Relaxed crystal structures

Sr2MnNbO6 (C2/m), relaxed in r2SCAN:
{"group": "C2/m", "cell": {"a": 7.731, "b": 7.818, "c": 5.642, "beta": 132.8}, "sites": [["Sr", "4g", 0, 0.2473, 0], ["Mn", "2c", 0, 0, 0.5], ["Nb", "2d", 0, 0.5, 0.5], ["O", "4h", 0, 0.2456, 0.5], ["O", "4i", 0.2101, 0, 0.4301], ["O", "4i", 0.3002, 0, 0.0305]]}

Mn2O3 (R-3), relaxed in r2SCAN:
{"group": "R-3", "cell": {"a": 4.968, "c": 14.08}, "sites": [["Mn", "6c", 0, 0, 0.3623], ["Mn", "6c", 0, 0, 0.1595], ["O", "18f", 0.3202, 0.03, 0.243]]}

Mn2O3 (C2/c), relaxed in r2SCAN:
{"group": "C2/c", "cell": {"a": 8.821, "b": 4.996, "c": 5.861, "beta": 127.89}, "sites": [["Mn", "8f", 0.0927, 0.2456, 0.0464], ["O", "4e", 0, 0.0289, 0.25], ["O", "8f", 0.1552, 0.4108, 0.7288]]}

SrMn3O6 (R3), relaxed in r2SCAN:
{"group": "R3", "cell": {"a": 5.153, "c": 14.419}, "sites": [["Sr", "3a", 0, 0, 0.361], ["Mn", "3a", 0, 0, 0.6173], ["Mn", "3a", 0, 0, 0.1404], ["Mn", "3a", 0, 0, 0.8184], ["O", "9b", 0.3242, 0.006, 0.2152], ["O", "9b", 0.6812, 0.8967, 0.7336]]}

Mn3O4 (Cmmm), relaxed in r2SCAN:
{"group": "Cmmm", "cell": {"a": 6.252, "b": 8, "c": 3.095}, "sites": [["Mn", "4f", 0.25, 0.25, 0.5], ["Mn", "2a", 0, 0, 0], ["O", "4h", 0.211, 0, 0.5], ["O", "4i", 0, 0.2357, 0]]}

SrMn3O6 (C2), relaxed in r2SCAN:
{"group": "C2", "cell": {"a": 5.315, "b": 8.472, "c": 6.249, "beta": 109.4}, "sites": [["Sr", "2a", 0, 0, 0], ["Mn", "2b", 0, 0.1667, 0.5], ["Mn", "2b", 0, 0.4977, 0.5], ["Mn", "2b", 0, 0.8346, 0.5], ["O", "4c", 0.1942, 0.0025, 0.6834], ["O", "4c", 0.2058, 0.3324, 0.6808], ["O", "4c", 0.2382, 0.6643, 0.6589]]}

SrMn3O6 (P-31m), relaxed in r2SCAN:
{"group": "P-31m", "cell": {"a": 4.989, "c": 5.904}, "sites": [["Sr", "1b", 0, 0, 0.5], ["Mn", "1a", 0, 0, 0], ["Mn", "2c", "1/3", "2/3", 0], ["O", "6k", 0.3568, 0, 0.1767]]}
